Relaxed surfaces of C5Hf6Hg5 (P-3m1)

Miller indices refer to the conventional cell with roughly a = 3.3 Å, c = 29.1 Å. A slab's termination, or an adsorbate's site, needn't be the most stable one. Unless it was free, the lattice is the bulk crystal's, which may come from another functional.

A (0001) slab (5 C, 6 Hf and 5 Hg atoms), relaxed in r2SCAN with the first 12 atoms held:
16
Lattice="3.3048 0 0 -1.6524 2.862 0 0 0 41.1692" pbc="T T F"
Hg 0 0 13.148
Hf 0 1.908 15.484
C 1.652 0.954 16.616
Hf 0 0 18.085
C 0 1.908 19.336
Hf 1.652 0.954 20.703
C 0 0 22.016
Hf 0 1.908 23.33
C 1.652 0.954 24.697
Hf 0 0 25.948
C 0 1.908 27.417
Hf 1.652 0.954 28.548
Hg 0 0 7.31
Hg 0 0 10.335
Hg 0 0 30.884
Hg 0 0 33.77

A (01-13) slab (20 C, 24 Hf and 20 Hg atoms), relaxed in r2SCAN with the first 32 atoms held:
64
Lattice="3.3048 0 0 -1.6524 30.2756 0 0 0 28.9292" pbc="T T F"
Hf 0 3.77 11.851
C 1.652 27.164 11.897
C 1.652 5.449 12.35
Hg 1.652 11.986 12.406
Hf 0 28.745 12.424
Hg 0 20.959 12.737
Hf 0 6.805 12.944
C 0 0 12.966
Hf 1.652 23.471 12.989
Hg 1.652 9.316 13.196
Hf 1.652 1.53 13.509
Hg 0 18.289 13.527
C 0 24.826 13.583
C 0 3.112 14.036
Hf 1.652 26.505 14.081
Hg 0 15.544 14.339
Hf 1.652 4.582 14.596
C 0 27.976 14.641
C 0 6.261 15.094
Hg 0 12.798 15.151
Hf 1.652 29.557 15.168
Hg 1.652 21.771 15.481
C 1.652 0.812 15.711
Hf 1.652 7.617 15.688
Hf 0 24.282 15.734
Hg 0 10.128 15.94
Hf 0 2.342 16.253
Hg 1.652 19.101 16.271
C 1.652 25.638 16.328
C 1.652 3.923 16.78
Hf 0 27.317 16.826
Hg 1.652 16.355 17.083
Hf 1.652 22.106 7.633
C 0 23.384 7.987
Hf 1.652 24.975 8.766
C 0 26.438 9.155
Hg 1.652 20.158 9.803
Hf 1.652 27.953 9.812
Hf 0 22.668 10.226
C 0 29.509 10.243
Hg 1.652 17.538 10.73
C 1.652 24.083 10.835
Hf 0 0.723 10.855
C 1.652 2.33 11.289
Hf 0 25.667 11.391
Hg 1.652 14.78 11.629
Hf 0 5.417 17.283
C 1.652 28.759 17.388
Hf 1.652 0.092 17.822
C 1.652 7.006 17.842
Hg 1.652 13.585 17.997
Hg 0 22.436 18.185
C 0 1.582 18.435
Hf 0 8.409 18.441
Hg 1.652 10.92 18.835
Hf 1.652 3.142 18.866
Hg 0 19.631 19.087
C 0 4.656 19.523
Hg 0 16.703 19.838
Hf 1.652 6.126 19.916
C 0 7.726 20.646
Hf 1.652 9.025 21.084
Hg 0 14.045 21.094
Hg 0 11.345 21.914

A (01-12) slab (20 C, 24 Hf and 20 Hg atoms), relaxed in r2SCAN:
64
Lattice="3.3048 0 0 0 29.5915 0 0 0 30.2568" pbc="T T F"
Hf 1.652 22.644 7.576
C 0 23.861 8.086
Hf 1.652 25.347 9.049
Hg 1.652 20.481 9.493
C 0 26.745 9.593
Hg 1.652 17.823 10.191
Hf 0 22.909 10.233
Hf 1.652 28.179 10.399
C 0 0.076 10.964
Hg 1.652 15.077 10.968
C 1.652 24.235 11.013
Hg 1.652 12.216 11.438
Hf 1.652 1.487 11.71
Hf 0 25.748 11.741
Hg 1.652 9.471 12.244
C 0 3.025 12.299
Hg 0 20.918 12.439
C 1.652 27.208 12.401
Hf 1.652 4.381 13.022
Hg 0 18.212 13.102
Hf 1.652 23.383 13.091
Hf 0 28.678 13.093
C 0 6.001 13.626
C 1.652 0.577 13.736
Hg 0 15.407 13.766
C 0 24.662 13.854
Hf 1.652 7.278 14.231
Hg 0 12.573 14.302
Hf 0 2.027 14.424
Hf 1.652 26.279 14.491
Hg 0 9.861 15.01
C 1.652 3.549 15.072
Hg 1.652 21.392 15.247
C 0 27.703 15.185
Hf 0 4.973 15.765
Hf 1.652 29.225 15.833
Hg 1.652 18.679 15.954
Hf 0 23.974 16.026
C 1.652 6.591 16.403
C 0 1.084 16.521
Hg 1.652 15.845 16.491
C 1.652 25.251 16.631
Hf 1.652 2.574 17.164
Hf 0 7.869 17.166
Hg 1.652 13.04 17.154
Hf 0 26.872 17.235
Hg 1.652 10.335 17.818
C 0 4.044 17.856
Hg 0 21.782 18.013
C 1.652 28.227 17.958
Hf 0 0.174 18.547
Hf 1.652 5.504 18.515
Hg 0 19.036 18.819
C 0 7.017 19.244
C 1.652 1.585 19.293
Hg 0 16.175 19.288
Hf 0 3.074 19.858
Hf 1.652 8.343 20.024
Hg 0 13.429 20.066
C 1.652 4.507 20.664
Hg 0 10.771 20.764
Hf 0 5.905 21.208
C 1.652 7.391 22.171
Hf 0 8.608 22.68
